Relaxed structures from a DFT study of these cases:
- Os (P63/mmc)
- pseudomorphic Os on Pt(100)

They can include metastable forms and reference structures, such as a clean host or a free molecule. Learned potentials proposed many of the starting structures, and made any amorphous part.

Whole layers (OsPt9, net moment 0.4 μB), relaxed in r2SCAN+rVV10 with the first 2 atoms held:
10
Lattice="2.7759 0 0 0 2.7759 0 0 0 37.7" pbc="T T F"
Pt 0 0 2
Pt 1.388 1.388 3.963
Pt 0 0 5.913
Pt 1.388 1.388 7.873
Pt 2.776 2.776 9.837
Pt 1.388 1.388 11.797
Pt 2.776 2.776 13.765
Pt 1.388 1.388 15.757
Pt 0 0 17.788
Os 1.388 1.388 19.554

Whole layers (OsPt9), relaxed in PBEsol with the first 2 atoms held:
10
Lattice="2.7707 0 0 0 2.7707 0 0 0 37.6299" pbc="T T F"
Pt 0 0 1.996
Pt 1.385 1.385 3.955
Pt 0 0 5.901
Pt 1.385 1.385 7.858
Pt 0 0 9.817
Pt 1.385 1.385 11.774
Pt 0 0 13.737
Pt 1.385 1.385 15.724
Pt 0 0 17.743
Os 1.385 1.385 19.506

Whole layers (OsPt9), relaxed in rev-vdW-DF2 with the first 2 atoms held:
10
Lattice="2.7964 0 0 0 2.7964 0 0 0 37.9786" pbc="T T F"
Pt 0 0 2.015
Pt 1.398 1.398 3.992
Pt 0 0 5.956
Pt 1.398 1.398 7.93
Pt 0 0 9.908
Pt 1.398 1.398 11.882
Pt 0 0 13.864
Pt 1.398 1.398 15.871
Pt 0 0 17.909
Os 1.398 1.398 19.683

Whole layers (OsPt9), relaxed in RPBE with the first 2 atoms held:
10
Lattice="2.8235 0 0 0 2.8235 0 0 0 38.3462" pbc="T T F"
Pt 0 0 2.034
Pt 1.412 1.412 4.031
Pt 0 0 6.013
Pt 1.412 1.412 8.006
Pt 0 0 10.003
Pt 1.412 1.412 11.996
Pt 0 0 13.997
Pt 1.412 1.412 16.024
Pt 0 0 18.088
Os 1.412 1.412 19.862

Whole layers (Os2Pt9, net moment 0.9 μB), relaxed in r2SCAN+rVV10 with the first 2 atoms held:
11
Lattice="2.7759 0 0 0 2.7759 0 0 0 37.7" pbc="T T F"
Pt 0 0 2
Pt 1.388 1.388 3.963
Pt 0.001 0.001 5.914
Pt 1.389 1.389 7.879
Pt 0.002 0.002 9.845
Pt 1.391 1.391 11.808
Pt 0.004 0.004 13.77
Pt 1.392 1.392 15.748
Pt 0.005 0.005 17.758
Os 1.392 1.392 19.741
Os 0.004 0.004 21.374

Whole layers (Os2Pt9), relaxed in PBEsol with the first 2 atoms held:
11
Lattice="2.7707 0 0 0 2.7707 0 0 0 37.6299" pbc="T T F"
Pt 0 0 1.996
Pt 1.385 1.385 3.955
Pt 0 0 5.902
Pt 1.386 1.386 7.86
Pt 0 0 9.82
Pt 1.386 1.386 11.78
Pt 0.001 0.001 13.739
Pt 1.386 1.386 15.709
Pt 0.001 0.001 17.713
Os 1.386 1.386 19.687
Os 0.001 0.001 21.329

Whole layers (Os2Pt9), relaxed in rev-vdW-DF2 with the first 2 atoms held:
11
Lattice="2.7964 0 0 0 2.7964 0 0 0 37.9786" pbc="T T F"
Pt 0 0 2.015
Pt 1.398 1.398 3.992
Pt 0 0 5.956
Pt 1.399 1.399 7.932
Pt 0.001 0.001 9.91
Pt 1.399 1.399 11.888
Pt 0.001 0.001 13.864
Pt 1.4 1.4 15.854
Pt 0.002 0.002 17.876
Os 1.4 1.4 19.868
Os 0.002 0.002 21.511

Whole layers (Os2Pt9), relaxed in RPBE with the first 2 atoms held:
11
Lattice="2.8235 0 0 0 2.8235 0 0 0 38.3462" pbc="T T F"
Pt 0 0 2.034
Pt 1.412 1.412 4.031
Pt 0 0 6.013
Pt 1.412 1.412 8.008
Pt 0.001 0.001 10.006
Pt 1.413 1.413 12.002
Pt 0.001 0.001 13.998
Pt 1.413 1.413 16.008
Pt 0.002 0.002 18.052
Os 1.414 1.414 20.064
Os 0.002 0.002 21.699

Whole layers (Os3Pt9, net moment 1.4 μB), relaxed in r2SCAN+rVV10 with the first 2 atoms held:
12
Lattice="2.7759 0 0 0 2.7759 0 0 0 37.7" pbc="T T F"
Pt 0 0 2
Pt 1.388 1.388 3.963
Pt 0 0 5.912
Pt 1.388 1.388 7.874
Pt 0 0 9.838
Pt 1.388 1.388 11.799
Pt 0 0 13.765
Pt 1.388 1.388 15.744
Pt 0 0 17.763
Os 1.388 1.388 19.632
Os 2.775 2.775 21.55
Os 1.387 1.387 23.27

Whole layers (Os3Pt9), relaxed in PBEsol with the first 2 atoms held:
12
Lattice="2.7707 0 0 0 2.7707 0 0 0 37.6299" pbc="T T F"
Pt 0 0 1.996
Pt 1.385 1.385 3.955
Pt 0 0 5.901
Pt 1.385 1.385 7.858
Pt 0 0 9.817
Pt 1.385 1.385 11.776
Pt 2.77 2.77 13.738
Pt 1.385 1.385 15.712
Pt 2.769 2.769 17.726
Os 1.384 1.384 19.597
Os 2.769 2.769 21.511
Os 1.383 1.383 23.24

Whole layers (Os3Pt9), relaxed in rev-vdW-DF2 with the first 2 atoms held:
12
Lattice="2.7964 0 0 0 2.7964 0 0 0 37.9786" pbc="T T F"
Pt 0 0 2.015
Pt 1.398 1.398 3.992
Pt 2.796 2.796 5.956
Pt 1.397 1.397 7.932
Pt 2.795 2.795 9.91
Pt 1.397 1.397 11.887
Pt 2.794 2.794 13.868
Pt 1.396 1.396 15.861
Pt 2.794 2.794 17.895
Os 1.396 1.396 19.777
Os 2.794 2.794 21.7
Os 1.396 1.396 23.437

Whole layers (Os3Pt9), relaxed in RPBE with the first 2 atoms held:
12
Lattice="2.8235 0 0 0 2.8235 0 0 0 38.3462" pbc="T T F"
Pt 0 0 2.034
Pt 1.412 1.412 4.031
Pt 0 0 6.012
Pt 1.412 1.412 8.007
Pt 0 0 10.004
Pt 1.412 1.412 12
Pt 0 0 14
Pt 1.412 1.412 16.013
Pt 0 0 18.069
Os 1.412 1.412 19.956
Os 0 0 21.898
Os 1.412 1.412 23.625

Whole layers (OsPt9), relaxed in r2SCAN+rVV10 with the first 2 atoms held:
10
Lattice="2.7759 0 0 0 2.7759 0 0 0 37.7" pbc="T T F"
Pt 0 0 2
Pt 1.388 1.388 3.963
Pt 0 0 5.91
Pt 1.388 1.388 7.867
Pt 0 0 9.827
Pt 1.388 1.388 11.796
Pt 2.776 2.776 13.79
Pt 1.388 1.388 15.801
Os 2.775 2.775 17.642
Pt 1.388 1.388 19.442

Whole layers (OsPt9), relaxed in PBEsol with the first 2 atoms held:
10
Lattice="2.7707 0 0 0 2.7707 0 0 0 37.6299" pbc="T T F"
Pt 0 0 1.996
Pt 1.385 1.385 3.955
Pt 0 0 5.9
Pt 1.386 1.386 7.854
Pt 0.001 0.001 9.81
Pt 1.387 1.387 11.774
Pt 0.002 0.002 13.759
Pt 1.387 1.387 15.768
Os 0.002 0.002 17.614
Pt 1.388 1.388 19.41

Whole layers (OsPt9), relaxed in rev-vdW-DF2 with the first 2 atoms held:
10
Lattice="2.7964 0 0 0 2.7964 0 0 0 37.9786" pbc="T T F"
Pt 0 0 2.015
Pt 1.398 1.398 3.992
Pt 0 0 5.954
Pt 1.398 1.398 7.925
Pt 0 0 9.899
Pt 1.398 1.398 11.882
Pt 0 0 13.887
Pt 1.398 1.398 15.911
Os 0 0 17.765
Pt 1.398 1.398 19.575

Whole layers (OsPt9), relaxed in RPBE with the first 2 atoms held:
10
Lattice="2.8235 0 0 0 2.8235 0 0 0 38.3462" pbc="T T F"
Pt 0 0 2.034
Pt 1.412 1.412 4.031
Pt 0 0 6.01
Pt 1.412 1.412 8
Pt 0 0 9.994
Pt 1.412 1.412 11.995
Pt 0 0 14.021
Pt 1.412 1.412 16.068
Os 0 0 17.927
Pt 1.412 1.412 19.744
